Relaxed structures: P42/nmc HfO2(100) on P-6m2 InSe(0001)

4 cells of HfO2(100) on 5 of InSe(0001), with [010] along [1-100]; the film is strained by −2.2% and −2.3% in the plane and +2.0% along its normal. The learned potential PET-MAD placed the film on the substrate, for up to three pairs of terminations. DFT then relaxed up to 6 Å on each side of the interface, with the rest of the substrate held and the rest of the film rigid, and the same atoms of each slab alone.

The interface (44 Hf, 40 In, 88 O and 40 Se atoms), relaxed in r2SCAN+rVV10:
212
Lattice="0 6.9732 0 -10.0649 -3.4866 0 0 0 64.8" pbc="T T F"
Se -10.06 -3.48 6.532
Se -8.047 0.007 6.532
Se -4.021 0.007 6.532
Se -6.034 3.493 6.532
Se -2.008 3.493 6.532
In -10.06 -1.156 7.804
In -6.034 -1.156 7.804
In -8.047 2.331 7.804
In -4.021 2.331 7.804
In -2.008 5.817 7.804
In -6.039 -1.162 10.593
In -8.052 2.324 10.593
In -4.026 2.324 10.593
In 0 2.324 10.593
In -2.013 5.811 10.593
Se -8.052 0 11.861
Se -4.026 0 11.861
Se 0 0 11.861
Se -6.039 3.487 11.861
Se -2.013 3.487 11.861
Se -8.052 -2.324 14.982
Se -6.039 1.162 14.982
Se -2.013 1.162 14.982
Se -4.026 4.649 14.982
Se 0 4.649 14.982
In -8.052 0 16.251
In -4.026 0 16.251
In 0 0 16.251
In -6.039 3.487 16.251
In -2.013 3.487 16.251
In -8.052 0 19.038
In -4.026 0 19.038
In 0 0 19.038
In -6.039 3.487 19.038
In -2.013 3.487 19.038
Se -8.052 -2.324 20.306
Se -6.039 1.162 20.306
Se -2.013 1.162 20.306
Se -4.026 4.649 20.306
Se 0 4.649 20.306
Se -8.052 0 23.428
Se -4.026 0 23.428
Se 0 0 23.428
Se -6.039 3.487 23.428
Se -2.013 3.487 23.428
In -6.039 -1.162 24.696
In -8.052 2.324 24.696
In -4.026 2.324 24.696
In 0 2.324 24.696
In -2.013 5.811 24.696
In -6.039 -1.162 27.484
In -8.052 2.324 27.484
In -4.026 2.324 27.484
In 0 2.324 27.484
In -2.013 5.811 27.484
Se -8.052 0 28.751
Se -4.026 0 28.751
Se 0 0 28.751
Se -6.039 3.487 28.751
Se -2.013 3.487 28.751
Se -8.052 -2.324 31.873
Se -6.039 1.162 31.873
Se -2.013 1.162 31.873
Se -4.026 4.649 31.873
Se 0 4.649 31.873
In -10.059 3.485 33.126
In -6.038 3.487 33.128
In -2.019 3.487 33.127
In -8.058 0.002 33.154
In -4.022 0 33.157
In -10.02 3.447 35.901
In -6.033 3.51 35.906
In -2.057 3.469 35.904
In -8.086 -0.082 35.958
In -4.001 -0.093 35.962
Se -6.042 1.149 37.104
Se -1.963 1.142 37.128
Se -8.047 -2.368 37.224
Se -4.033 4.604 37.246
Se -0.049 4.626 37.159
O -7.303 -0.594 39.798
O -2.272 -0.62 39.792
O -7.302 2.895 39.801
O -2.271 2.923 39.792
O -9.896 -0.621 39.853
O -4.865 -0.599 39.856
O -9.896 2.924 39.852
O -4.865 2.9 39.858
Hf -6.146 1.151 40.102
Hf -1.117 1.152 40.099
Hf -6.15 4.639 40.123
Hf -1.113 4.639 40.104
Hf -8.624 -0.594 41.465
Hf -3.587 -0.596 41.465
Hf -8.623 2.896 41.465
Hf -3.587 2.898 41.466
O -9.962 -2.336 41.719
O -7.447 -2.335 41.693
O -4.923 1.15 41.711
O -9.956 1.151 41.703
O -7.451 1.15 41.686
O -2.419 1.151 41.667
O -4.926 4.638 41.717
O -2.411 4.637 41.7
O -9.265 -0.588 43.51
O -4.231 -0.594 43.511
O -9.265 2.889 43.511
O -4.231 2.895 43.511
O -6.768 -0.593 43.628
O -1.736 -0.59 43.624
Hf -5.76 1.15 43.645
Hf -0.725 1.151 43.649
O -6.768 2.894 43.627
O -1.736 2.891 43.625
Hf -0.73 4.637 43.645
Hf -5.761 4.637 43.652
O -9.725 -2.336 45.371
O -7.183 -2.335 45.374
Hf -8.249 -0.593 45.372
Hf -3.217 -0.593 45.372
O -9.725 1.151 45.371
O -7.183 1.151 45.374
O -4.692 1.151 45.371
O -2.15 1.151 45.374
Hf -8.249 2.894 45.372
Hf -3.217 2.894 45.372
O -4.692 4.637 45.371
O -2.15 4.638 45.374
O -9.268 -0.601 47.189
O -6.777 -0.598 47.19
O -4.235 -0.601 47.189
O -1.744 -0.598 47.19
Hf -5.71 1.146 47.189
Hf -0.677 1.146 47.189
O -9.268 2.886 47.189
O -6.777 2.889 47.19
O -4.235 2.886 47.189
O -1.744 2.889 47.19
Hf -5.71 4.633 47.189
Hf -0.677 4.633 47.189
O -9.725 -2.336 49.005
O -7.183 -2.335 49.008
Hf -8.249 -0.593 49.006
Hf -3.217 -0.593 49.006
O -9.725 1.151 49.005
O -7.183 1.151 49.008
O -4.692 1.151 49.005
O -2.15 1.151 49.008
Hf -8.249 2.894 49.006
Hf -3.217 2.894 49.006
O -4.692 4.637 49.005
O -2.15 4.638 49.008
O -9.268 -0.601 50.823
O -6.777 -0.598 50.825
O -4.235 -0.601 50.823
O -1.744 -0.598 50.825
Hf -5.71 1.146 50.823
Hf -0.677 1.146 50.823
O -9.268 2.886 50.823
O -6.777 2.889 50.825
O -4.235 2.886 50.823
O -1.744 2.889 50.825
Hf -5.71 4.633 50.823
Hf -0.677 4.633 50.823
O -9.725 -2.336 52.64
O -7.183 -2.335 52.642
Hf -8.249 -0.593 52.64
Hf -3.217 -0.593 52.64
O -9.725 1.151 52.64
O -7.183 1.151 52.642
O -4.692 1.151 52.64
O -2.15 1.151 52.642
Hf -8.249 2.894 52.64
Hf -3.217 2.894 52.64
O -4.692 4.637 52.64
O -2.15 4.638 52.642
O -6.766 -0.592 54.375
O -1.733 -0.592 54.375
Hf -5.763 1.151 54.35
Hf -0.73 1.151 54.35
O -6.766 2.894 54.375
O -1.733 2.894 54.375
Hf -5.763 4.638 54.35
Hf -0.73 4.638 54.35
O -9.264 -0.592 54.511
O -4.231 -0.592 54.511
O -9.264 2.894 54.511
O -4.231 2.894 54.511
O -10.014 -2.336 56.305
O -10.014 1.15 56.305
O -4.981 1.15 56.305
O -4.981 4.637 56.305
O -7.508 -2.336 56.35
O -7.508 1.15 56.35
O -2.475 1.15 56.35
O -2.475 4.637 56.35
Hf -8.678 -0.593 56.583
Hf -3.646 -0.593 56.583
Hf -8.678 2.893 56.583
Hf -3.646 2.893 56.583
Hf -6.206 1.151 57.908
Hf -1.174 1.151 57.908
Hf -6.206 4.638 57.908
Hf -1.174 4.638 57.908
O -9.961 -0.593 58.174
O -4.928 -0.593 58.174
O -9.961 2.894 58.174
O -4.928 2.894 58.174
O -7.353 -0.593 58.255
O -2.321 -0.593 58.255
O -7.353 2.894 58.255
O -2.321 2.894 58.255

The strained slab of P42/nmc HfO2(100) alone (44 Hf and 88 O atoms), relaxed in r2SCAN+rVV10:
132
Lattice="0 6.9732 0 -10.0649 -3.4866 0 0 0 32" pbc="T T F"
O -9.99 -0.602 6.836
O -7.386 -0.602 6.768
O -4.958 -0.602 6.836
O -2.354 -0.602 6.768
O -9.991 2.885 6.836
O -7.387 2.885 6.768
O -4.958 2.885 6.836
O -2.354 2.885 6.768
Hf -6.235 1.141 7.104
Hf -1.202 1.141 7.104
Hf -6.235 4.628 7.104
Hf -1.202 4.628 7.104
Hf -8.704 -0.602 8.429
Hf -3.671 -0.602 8.429
Hf -8.704 2.885 8.429
Hf -3.671 2.885 8.429
O -10.038 -2.345 8.698
O -7.53 -2.345 8.667
O -10.038 1.141 8.698
O -7.53 1.141 8.667
O -5.005 1.141 8.698
O -2.498 1.141 8.667
O -5.005 4.628 8.698
O -2.498 4.628 8.667
O -9.301 -0.602 10.498
O -4.269 -0.602 10.498
O -9.301 2.884 10.498
O -4.269 2.884 10.498
O -6.803 -0.602 10.628
O -1.771 -0.602 10.628
Hf -5.797 1.142 10.648
Hf -0.765 1.142 10.648
O -6.803 2.885 10.628
O -1.771 2.885 10.628
Hf -5.797 4.628 10.648
Hf -0.765 4.628 10.648
O -9.758 -2.345 12.365
O -7.216 -2.345 12.367
Hf -8.283 -0.602 12.365
Hf -3.25 -0.602 12.365
O -9.758 1.142 12.365
O -7.216 1.142 12.367
O -4.725 1.142 12.365
O -2.183 1.142 12.367
Hf -8.283 2.885 12.365
Hf -3.25 2.885 12.365
O -4.725 4.628 12.365
O -2.183 4.629 12.367
O -9.3 -0.61 14.182
O -6.81 -0.607 14.184
O -4.268 -0.61 14.182
O -1.777 -0.607 14.184
Hf -5.743 1.137 14.182
Hf -0.71 1.137 14.182
O -9.3 2.877 14.182
O -6.81 2.88 14.184
O -4.268 2.877 14.182
O -1.777 2.88 14.184
Hf -5.743 4.624 14.182
Hf -0.71 4.624 14.182
O -9.758 -2.345 15.999
O -7.216 -2.345 16.002
Hf -8.283 -0.602 15.999
Hf -3.25 -0.602 15.999
O -9.758 1.142 15.999
O -7.216 1.142 16.002
O -4.725 1.142 15.999
O -2.183 1.142 16.002
Hf -8.283 2.885 15.999
Hf -3.25 2.885 15.999
O -4.725 4.628 15.999
O -2.183 4.629 16.002
O -9.3 -0.61 17.817
O -6.81 -0.607 17.818
O -4.268 -0.61 17.817
O -1.777 -0.607 17.818
Hf -5.743 1.137 17.816
Hf -0.71 1.137 17.816
O -9.3 2.877 17.817
O -6.81 2.88 17.818
O -4.268 2.877 17.817
O -1.777 2.88 17.818
Hf -5.743 4.624 17.816
Hf -0.71 4.624 17.816
O -9.758 -2.345 19.633
O -7.216 -2.345 19.636
Hf -8.283 -0.602 19.634
Hf -3.25 -0.602 19.634
O -9.758 1.142 19.633
O -7.216 1.142 19.636
O -4.725 1.142 19.633
O -2.183 1.142 19.636
Hf -8.283 2.885 19.634
Hf -3.25 2.885 19.634
O -4.725 4.628 19.633
O -2.183 4.629 19.636
Hf -5.796 1.142 21.344
Hf -0.763 1.142 21.344
Hf -5.796 4.629 21.344
Hf -0.763 4.629 21.344
O -6.799 -0.602 21.368
O -1.766 -0.602 21.368
O -6.799 2.885 21.368
O -1.766 2.885 21.368
O -9.296 -0.602 21.504
O -4.264 -0.602 21.504
O -9.296 2.885 21.504
O -4.264 2.885 21.504
O -10.047 -2.345 23.298
O -7.541 -2.345 23.343
O -10.047 1.141 23.298
O -7.541 1.141 23.343
O -5.014 1.141 23.298
O -2.509 1.141 23.343
O -5.014 4.628 23.298
O -2.509 4.628 23.343
Hf -8.711 -0.603 23.576
Hf -3.679 -0.603 23.576
Hf -8.711 2.884 23.576
Hf -3.679 2.884 23.576
Hf -6.239 1.142 24.902
Hf -1.207 1.142 24.902
Hf -6.239 4.629 24.902
Hf -1.207 4.629 24.902
O -9.994 -0.602 25.167
O -7.386 -0.602 25.249
O -4.961 -0.602 25.167
O -2.354 -0.602 25.249
O -9.994 2.885 25.167
O -7.386 2.885 25.249
O -4.961 2.885 25.167
O -2.354 2.885 25.249
